Relaxed structures: Fm-3m Pt(111) on I4/mcm Ta2Ni(110)

3 cells of Pt(111) on 1 of Ta2Ni(110), with [11-2] along [001]; the film is strained by +4.5% and +0.2% in the plane and −2.9% along its normal. The learned potential PET-MAD placed the film on the substrate, for up to three pairs of terminations. DFT then relaxed up to 6 Å on each side of the interface, with the rest of the substrate held and the rest of the film rigid, and the same atoms of each slab alone.

The interface (Ni6Pt18Ta12), relaxed in r2SCAN+rVV10:
36
Lattice="4.8313 0 0 2.4157 4.3605 0 0 0 38.4" pbc="T T F"
Ta 2.413 2.184 7.039
Ni 1.205 0.002 7.496
Ni 3.621 0.003 7.495
Ta 4.829 2.182 8.373
Ta 2.414 0.795 9.704
Ta 2.411 3.567 9.706
Ta 4.832 2.181 11.083
Ni 1.208 0 11.853
Ni 3.624 0 11.853
Ta 2.416 2.18 12.647
Ta 4.839 0.795 14.02
Ta 4.846 3.56 14.022
Ta 2.451 2.175 15.435
Ni 1.227 0.008 16.185
Ni 6.059 4.348 16.188
Ta 4.867 2.179 17.148
Ta 2.442 0.807 18.253
Ta 2.441 3.548 18.256
Pt 5.262 0.811 20.224
Pt 5.261 3.553 20.231
Pt 2.88 2.177 20.445
Pt 2.018 0.686 22.593
Pt 4.477 2.179 22.62
Pt 6.852 3.665 22.596
Pt 3.675 0.729 24.814
Pt 1.276 2.181 24.805
Pt 3.675 3.635 24.816
Pt 0.495 0.727 26.984
Pt 2.911 2.18 26.984
Pt 5.327 3.634 26.984
Pt 2.133 0.729 29.163
Pt 4.549 2.183 29.163
Pt 2.133 3.636 29.163
Pt 3.77 0.732 31.383
Pt 1.355 2.186 31.383
Pt 3.77 3.639 31.383

The strained slab of Fm-3m Pt(111) alone (Pt18), relaxed in r2SCAN+rVV10:
18
Lattice="4.8313 0 0 2.4157 4.3605 0 0 0 24" pbc="T T F"
Pt 0.437 0.737 6.545
Pt 2.853 2.19 6.545
Pt 5.268 3.642 6.545
Pt 2.097 0.728 8.76
Pt 4.512 2.182 8.761
Pt 2.096 3.635 8.761
Pt 3.748 0.714 10.93
Pt 1.333 2.167 10.93
Pt 3.748 3.621 10.93
Pt 0.557 0.713 13.092
Pt 2.973 2.167 13.092
Pt 5.388 3.62 13.092
Pt 2.195 0.716 15.272
Pt 4.611 2.169 15.272
Pt 2.195 3.623 15.272
Pt 3.832 0.719 17.491
Pt 1.417 2.172 17.491
Pt 3.832 3.626 17.491

The interface (Ni6Pt18Ta12), relaxed in r2SCAN+rVV10:
36
Lattice="4.8313 0 0 2.4157 4.3605 0 0 0 38.4" pbc="T T F"
Ta 2.418 0.849 7.108
Ta 2.416 3.518 7.109
Ta 4.832 2.183 8.124
Ni 1.209 0.001 9.151
Ni 6.04 4.36 9.151
Ta 2.414 2.181 9.87
Ta 4.832 0.805 11.303
Ta 4.83 3.561 11.305
Ta 2.416 2.18 12.652
Ni 1.208 0 13.445
Ni 3.623 0 13.445
Ta 4.831 2.18 14.21
Ta 2.413 0.781 15.658
Ta 2.417 3.574 15.658
Ta 4.827 2.176 16.899
Ni 1.209 0.001 17.936
Ni 6.04 4.352 17.936
Ta 2.413 2.176 18.41
Pt 4.83 2.176 19.617
Pt 2.503 0.531 20.322
Pt 2.5 3.819 20.324
Pt 1.536 2.177 22.366
Pt 3.975 0.774 22.532
Pt 3.976 3.589 22.537
Pt 0.79 0.756 24.684
Pt 3.18 2.189 24.712
Pt 5.623 3.62 24.687
Pt 2.437 0.733 26.868
Pt 4.852 2.187 26.868
Pt 2.437 3.64 26.868
Pt 4.075 0.736 29.048
Pt 1.659 2.189 29.048
Pt 4.075 3.643 29.048
Pt 0.88 0.739 31.267
Pt 3.296 2.192 31.267
Pt 5.712 3.646 31.267

The interface (Ni6Pt18Ta12), relaxed in r2SCAN+rVV10:
36
Lattice="4.8313 0 0 2.4157 4.3605 0 0 0 38.4" pbc="T T F"
Ta 4.834 2.179 6.801
Ta 2.419 0.768 7.932
Ta 2.418 3.586 7.934
Ta 4.83 2.18 9.347
Ni 1.211 0 10.093
Ni 6.041 4.358 10.092
Ta 2.416 2.181 10.927
Ta 4.831 0.794 12.277
Ta 4.831 3.567 12.277
Ta 2.416 2.18 13.663
Ni 3.624 0 14.455
Ni 3.624 4.36 14.451
Ta 4.832 2.181 15.285
Ta 2.41 0.784 16.598
Ta 2.424 3.576 16.597
Ta 4.834 2.181 18.122
Ni 3.617 0 18.728
Ni 3.615 4.359 18.725
Pt 2.422 2.178 19.21
Pt 4.829 0.855 20.709
Pt 4.809 3.525 20.715
Pt 1.651 0.751 22.824
Pt 6.482 3.604 22.816
Pt 3.996 2.178 22.861
Pt 3.261 0.732 25.055
Pt 5.686 2.186 25.051
Pt 3.26 3.64 25.052
Pt 4.914 0.725 27.229
Pt 2.498 2.178 27.229
Pt 4.914 3.632 27.229
Pt 1.721 0.727 29.409
Pt 4.136 2.181 29.409
Pt 6.552 3.634 29.409
Pt 3.358 0.73 31.628
Pt 5.773 2.184 31.628
Pt 3.358 3.637 31.628
